Relaxed structures: P-4m2 Si3Ge(112) [diamond structure (110)] on Im-3 IrSb3(110)

3 cells of Si3Ge(112) on 2 of IrSb3(110), with [20-1] along [001]; the film is strained by −1.9% and −2.2% in the plane and +1.3% along its normal. The learned potential PET-MAD placed the film on the substrate, for up to three pairs of terminations. DFT then relaxed up to 6 Å on each side of the interface, with the rest of the substrate held and the rest of the film rigid, and the same atoms of each slab alone.

The interface (Ge36H12Ir32Sb96Si108), relaxed in r2SCAN+rVV10:
284
Lattice="5.3639 7.5857 0 -10.7278 7.5857 0 0 0 64" pbc="T T F"
Ir -6.73 7.704 7.092
Ir 1.316 7.704 7.092
Sb -8.097 9.713 7.715
Sb -0.051 9.713 7.715
Sb -3.434 4.264 7.779
Sb -6.116 11.849 7.779
Sb -7.981 5.656 7.873
Sb 0.064 5.656 7.873
Sb -1.155 2.585 9.071
Sb -5.291 7.733 9.11
Sb 2.755 7.733 9.11
Sb -3.837 10.17 9.071
Sb -9.662 6.848 9.921
Sb -1.616 6.848 9.921
Ir 1.307 1.918 10.003
Sb -6.34 4.518 10.049
Sb 1.706 4.518 10.049
Ir -3.982 5.663 10.022
Ir -1.374 9.504 10.003
Ir -6.664 13.248 10.022
Sb -7.116 8.934 11.107
Sb 0.93 8.934 11.107
Sb -2.787 3.674 11.18
Sb -5.469 11.26 11.18
Sb 0.048 5.654 12.079
Sb -2.634 13.24 12.079
Sb 0.039 1.798 12.326
Sb 3.682 6.95 12.326
Sb -4.364 6.95 12.326
Sb -2.643 9.383 12.326
Ir -1.341 3.793 13.332
Ir -6.705 7.586 13.332
Ir 1.341 7.586 13.332
Ir -4.023 11.378 13.332
Sb -2.721 5.788 14.338
Sb -9.046 8.221 14.338
Sb -1 8.221 14.338
Sb -5.403 13.374 14.338
Sb -2.721 1.924 14.557
Sb -5.403 9.509 14.557
Sb 0.039 3.919 15.563
Sb -6.364 6.243 15.563
Sb 1.682 6.243 15.563
Sb -2.643 11.505 15.563
Ir 1.341 1.896 16.617
Sb -4.364 3.086 16.569
Ir -4.023 5.689 16.617
Ir 4.023 5.689 16.617
Ir -1.341 9.482 16.617
Sb -7.046 10.671 16.569
Sb -1 0.707 16.664
Sb -3.682 8.293 16.664
Sb -1.682 5.136 17.67
Sb -8.085 7.46 17.67
Sb -0.039 7.46 17.67
Sb -4.364 12.721 17.67
Sb -2.643 1.869 18.677
Sb -5.325 9.455 18.677
Sb 1 3.157 18.895
Sb -5.325 5.591 18.895
Sb 2.721 5.591 18.895
Sb -1.682 10.743 18.895
Ir -1.341 3.793 19.901
Ir -6.705 7.586 19.901
Ir 1.341 7.586 19.901
Ir -4.023 11.378 19.901
Sb -3.682 4.429 20.908
Sb -8.084 9.581 20.908
Sb -0.039 9.581 20.908
Sb -6.364 12.014 20.908
Sb -8.085 5.717 21.126
Sb -0.039 5.717 21.126
Sb -1 2.45 22.132
Sb -5.325 7.712 22.132
Sb 2.721 7.712 22.132
Sb -3.682 10.036 22.132
Sb -9.728 6.879 23.139
Sb -1.682 6.879 23.139
Ir 1.341 1.896 23.186
Sb -6.364 4.5 23.233
Sb 1.682 4.5 23.233
Ir -4.023 5.689 23.186
Ir 4.023 5.689 23.186
Ir -1.341 9.482 23.186
Sb -2.721 3.667 24.24
Sb -7.046 8.928 24.24
Sb 1 8.928 24.24
Sb -5.403 11.252 24.24
Sb -8.007 5.662 25.246
Sb 0.039 5.662 25.246
Sb 0.039 1.798 25.464
Sb 3.682 6.95 25.464
Sb -4.364 6.95 25.464
Sb -2.643 9.383 25.464
Ir -1.341 3.793 26.471
Ir -6.705 7.586 26.471
Ir 1.341 7.586 26.471
Ir -4.023 11.378 26.471
Sb -2.763 5.809 27.534
Sb -9.069 8.176 27.474
Sb -1 8.187 27.487
Sb -5.407 13.345 27.497
Sb 2.646 9.497 27.722
Sb -5.35 9.485 27.775
Sb -2.496 11.455 28.592
Sb 0.011 3.912 28.672
Sb 1.727 6.194 28.703
Sb -6.41 6.299 28.687
Sb -7.161 10.625 29.59
Ir 1.252 1.817 29.724
Sb -4.324 3.169 29.712
Ir -1.215 9.464 29.711
Ir -4.108 5.798 29.84
Ir -6.661 13.187 29.796
Sb 4.314 8.222 29.877
Sb -3.678 8.491 30.131
Sb -4.266 12.345 30.711
Sb -1.734 5.326 30.803
Sb 0.109 7.484 30.772
Sb -8.262 7.334 31.055
Sb 0.876 3.509 31.648
Sb -2.655 1.896 31.927
Sb -5.821 5.769 31.885
Sb -1.326 10.569 32.115
Sb -6.526 10.021 32.364
Ir -3.887 10.244 32.376
Sb 3.602 5.301 32.483
Ir -1.406 3.977 32.97
Ge -9.15 8.031 33.785
Ge -3.37 8.119 33.838
Ge 1.378 7.939 33.889
Si -0.079 5.802 34.038
Si 0.395 2.563 34.078
Si -3.466 4.279 34.105
Si 0.31 10.088 34.124
Si -5.184 13.675 34.108
Si -4.792 6.221 34.171
Si -3.745 11.845 34.198
Si 1.791 4.472 34.313
Si -4.812 9.868 34.586
Si -7.869 7.988 35.918
Si 2.871 8.054 35.935
Ge -1.057 2.389 36.049
Si -6.313 6.238 35.999
Si -2.369 8.136 36.031
Si -2.317 11.947 36.024
Si -1.025 6.237 36.132
Si 4.377 6.271 36.124
Ge -0.986 10.024 36.104
Si -2.382 4.341 36.152
Si 3.078 4.376 36.207
Ge -6.527 9.909 36.157
Si 0.299 2.34 38.031
Si 0.309 6.25 38.039
Si -5.076 6.257 38.008
Si -9.03 8.076 37.994
Si -3.676 8.108 38.004
Si 1.696 8.111 38.002
Ge -3.687 11.899 38.001
Ge -3.726 4.322 38.089
Ge 1.625 4.297 38.072
Si -5.065 9.961 38.057
Si 0.315 9.975 38.072
Si -5.049 13.825 38.054
Si -1.011 2.411 39.991
Si -2.37 4.289 40.014
Si 2.994 4.289 40.014
Ge -6.383 6.217 40.005
Ge -1.019 6.217 40.005
Ge 4.345 6.217 40.005
Si -7.76 8.131 39.982
Si -2.396 8.131 39.982
Si 2.968 8.131 39.982
Si -6.375 9.996 39.991
Si -1.011 9.996 39.991
Si -2.37 11.875 40.014
Si 0.286 2.433 41.946
Si -5.078 10.018 41.946
Si 0.286 10.018 41.946
Si -3.693 4.298 41.955
Si 1.671 4.298 41.955
Si -5.052 6.177 41.977
Si 0.312 6.177 41.977
Ge -9.065 8.105 41.969
Ge -3.701 8.105 41.969
Ge 1.663 8.105 41.969
Si -3.693 11.884 41.955
Si -5.052 13.763 41.977
Ge -1.019 2.407 43.932
Si -2.396 4.32 43.909
Si 2.968 4.32 43.909
Si -6.375 6.186 43.918
Si -1.011 6.186 43.918
Si 4.352 6.186 43.918
Si -7.734 8.065 43.941
Si -2.37 8.065 43.941
Si 2.994 8.064 43.941
Ge -6.383 9.992 43.932
Ge -1.019 9.992 43.932
Si -2.396 11.906 43.909
Si 0.312 2.366 45.904
Ge -3.701 4.294 45.896
Ge 1.663 4.294 45.896
Si -5.078 6.208 45.873
Si 0.286 6.208 45.873
Si -9.057 8.073 45.882
Si -3.693 8.073 45.882
Si 1.671 8.073 45.882
Si -5.052 9.952 45.904
Si 0.312 9.952 45.904
Ge -3.701 11.88 45.896
Si -5.078 13.793 45.873
Si -1.012 2.375 47.845
Si -7.76 8.095 47.836
Si -2.396 8.095 47.836
Si 2.968 8.095 47.836
Si -6.375 9.961 47.845
Si -1.011 9.961 47.845
Si -2.37 4.254 47.867
Si 2.994 4.254 47.867
Ge -6.383 6.182 47.859
Ge -1.019 6.182 47.859
Ge 4.345 6.182 47.859
Si -2.37 11.839 47.867
Si 0.286 2.397 49.8
Si -3.693 4.263 49.809
Si 1.671 4.263 49.809
Si -5.052 6.141 49.831
Si 0.312 6.141 49.831
Ge -9.065 8.069 49.823
Ge -3.701 8.069 49.823
Ge 1.663 8.069 49.823
Si -5.078 9.983 49.8
Si 0.286 9.983 49.8
Si -3.693 11.848 49.809
Si -5.052 13.727 49.831
Ge -1.02 2.384 51.781
Si -2.385 4.301 51.751
Si 2.979 4.301 51.751
Si -6.371 6.166 51.767
Si -1.007 6.166 51.767
Si 4.357 6.166 51.767
Si -7.734 8.04 51.793
Si -2.37 8.04 51.793
Si 2.994 8.04 51.793
Ge -6.383 9.97 51.781
Ge -1.02 9.97 51.781
Si -2.385 11.887 51.751
Si 0.315 2.357 53.747
Ge -3.684 4.283 53.743
Ge 1.68 4.283 53.743
Si -5.069 6.196 53.715
Si 0.295 6.196 53.715
Si -9.053 8.065 53.723
Si -3.689 8.065 53.723
Si 1.675 8.065 53.723
Si -5.049 9.943 53.747
Si 0.315 9.943 53.747
Ge -3.684 11.869 53.743
Si -5.069 13.782 53.715
Si -1.007 2.366 55.673
Si -2.341 4.256 55.704
Ge -6.382 6.193 55.691
Ge -1.018 6.193 55.691
Ge 4.346 6.193 55.691
Si -7.758 8.097 55.671
Si -2.394 8.097 55.671
Si 2.97 8.097 55.671
Si -6.371 9.952 55.673
Si -1.007 9.952 55.673
Si -7.705 11.842 55.704
Si -2.341 11.842 55.704
H -0.112 2.337 56.871
H -3.261 4.255 56.879
H 2.102 4.255 56.879
H -5.434 6.224 56.899
H -0.07 6.224 56.899
H -8.664 8.106 56.858
H -3.3 8.106 56.858
H 2.064 8.106 56.858
H -5.476 9.922 56.871
H -0.113 9.922 56.871
H -3.261 11.84 56.879
H -5.434 13.809 56.899

The strained slab of P-4m2 Si3Ge(112) [diamond structure (110)] alone (Ge36H12Si108), relaxed in r2SCAN+rVV10:
156
Lattice="5.3639 7.5857 0 -10.7278 7.5857 0 0 0 38.4" pbc="T T F"
Ge -8.829 7.992 7.59
Ge -3.466 7.993 7.589
Ge 1.898 7.994 7.591
Si -3.583 4.245 7.801
Si 1.779 4.244 7.805
Si -3.584 11.829 7.802
Si 0.719 2.289 8.464
Si -4.703 6.16 8.493
Si 0.661 6.161 8.494
Si -4.646 9.875 8.463
Si 0.719 9.877 8.464
Si -4.703 13.745 8.493
Si -2.441 4.246 9.873
Si 2.924 4.245 9.874
Si -7.902 7.999 9.908
Si -2.538 8 9.907
Si 2.826 8 9.908
Si -2.441 11.831 9.873
Ge -1.091 2.301 9.971
Si -6.475 6.147 9.99
Si -1.111 6.148 9.991
Si 4.253 6.148 9.989
Ge -6.455 9.886 9.97
Ge -1.091 9.887 9.97
Ge -3.736 4.221 11.904
Ge 1.628 4.22 11.904
Si -5.136 6.136 11.933
Si 0.229 6.136 11.933
Si -9.134 8.011 11.918
Si -3.77 8.014 11.918
Si 1.594 8.014 11.918
Ge -3.735 11.805 11.904
Si -5.136 13.72 11.933
Si 0.236 2.31 11.966
Si -5.13 9.897 11.965
Si 0.235 9.898 11.965
Si -1.087 2.317 13.894
Si -2.445 4.196 13.917
Si 2.919 4.196 13.917
Ge -6.458 6.124 13.909
Ge -1.094 6.124 13.909
Ge 4.27 6.124 13.909
Si -7.835 8.037 13.885
Si -2.471 8.037 13.885
Si 2.893 8.037 13.885
Si -6.45 9.903 13.894
Si -1.087 9.903 13.894
Si -2.445 11.781 13.917
Si 0.211 2.339 15.849
Si -5.153 9.925 15.849
Si 0.211 9.925 15.849
Si -3.768 4.205 15.858
Si 1.595 4.205 15.858
Si -5.127 6.083 15.88
Si 0.237 6.083 15.88
Ge -9.14 8.011 15.872
Ge -3.776 8.011 15.872
Ge 1.588 8.011 15.872
Si -3.769 11.79 15.858
Si -5.127 13.669 15.88
Ge -1.094 2.313 17.836
Si -2.471 4.226 17.812
Si 2.893 4.226 17.812
Si -6.45 6.092 17.821
Si -1.087 6.092 17.821
Si 4.277 6.092 17.821
Si -7.809 7.971 17.844
Si -2.445 7.971 17.844
Si 2.919 7.971 17.844
Ge -6.458 9.899 17.836
Ge -1.094 9.899 17.836
Si -2.471 11.812 17.812
Si 0.237 2.273 19.807
Ge -3.776 4.201 19.799
Ge 1.588 4.201 19.799
Si -5.153 6.114 19.776
Si 0.211 6.114 19.776
Si -9.132 7.98 19.785
Si -3.768 7.98 19.785
Si 1.595 7.98 19.785
Si -5.127 9.858 19.807
Si 0.237 9.858 19.807
Ge -3.776 11.786 19.799
Si -5.153 13.7 19.776
Si -1.087 2.281 21.748
Si -7.835 8.002 21.739
Si -2.471 8.001 21.739
Si 2.893 8.002 21.739
Si -6.45 9.867 21.748
Si -1.087 9.867 21.748
Si -2.445 4.16 21.771
Si 2.919 4.16 21.771
Ge -6.458 6.088 21.763
Ge -1.094 6.088 21.763
Ge 4.27 6.088 21.763
Si -2.445 11.746 21.771
Si 0.211 2.303 23.703
Si -3.769 4.169 23.712
Si 1.595 4.169 23.712
Si -5.127 6.048 23.734
Si 0.237 6.048 23.734
Ge -9.14 7.976 23.726
Ge -3.776 7.976 23.726
Ge 1.588 7.976 23.726
Si -5.153 9.889 23.703
Si 0.211 9.889 23.703
Si -3.769 11.755 23.712
Si -5.127 13.633 23.734
Ge -1.095 2.29 25.684
Si -2.461 4.207 25.654
Si 2.903 4.207 25.654
Si -6.446 6.072 25.67
Si -1.082 6.072 25.67
Si 4.282 6.072 25.67
Si -7.809 7.947 25.696
Si -2.445 7.947 25.696
Si 2.919 7.947 25.696
Ge -6.459 9.876 25.684
Ge -1.095 9.876 25.684
Si -2.46 11.793 25.654
Ge -3.759 4.19 27.646
Ge 1.605 4.19 27.646
Si -5.144 6.102 27.618
Si 0.22 6.102 27.618
Si -9.128 7.971 27.626
Si -3.765 7.971 27.626
Si 1.599 7.971 27.626
Ge -3.759 11.775 27.646
Si -5.144 13.688 27.618
Si 0.24 2.264 27.651
Si -5.124 9.849 27.651
Si 0.24 9.849 27.651
Si -1.082 2.273 29.576
Si -2.416 4.162 29.607
Ge -6.457 6.099 29.594
Ge -1.093 6.099 29.594
Ge 4.271 6.099 29.594
Si -7.833 8.003 29.574
Si -2.469 8.003 29.574
Si 2.895 8.003 29.574
Si -6.446 9.858 29.576
Si -1.082 9.858 29.576
Si -7.78 11.748 29.607
Si -2.416 11.748 29.607
H -0.188 2.243 30.774
H -3.337 4.161 30.783
H 2.027 4.161 30.783
H -5.509 6.13 30.802
H -0.145 6.13 30.802
H -8.739 8.012 30.761
H -3.376 8.012 30.761
H 1.988 8.012 30.761
H -5.551 9.829 30.774
H -0.188 9.829 30.774
H -3.337 11.747 30.783
H -5.509 13.716 30.802
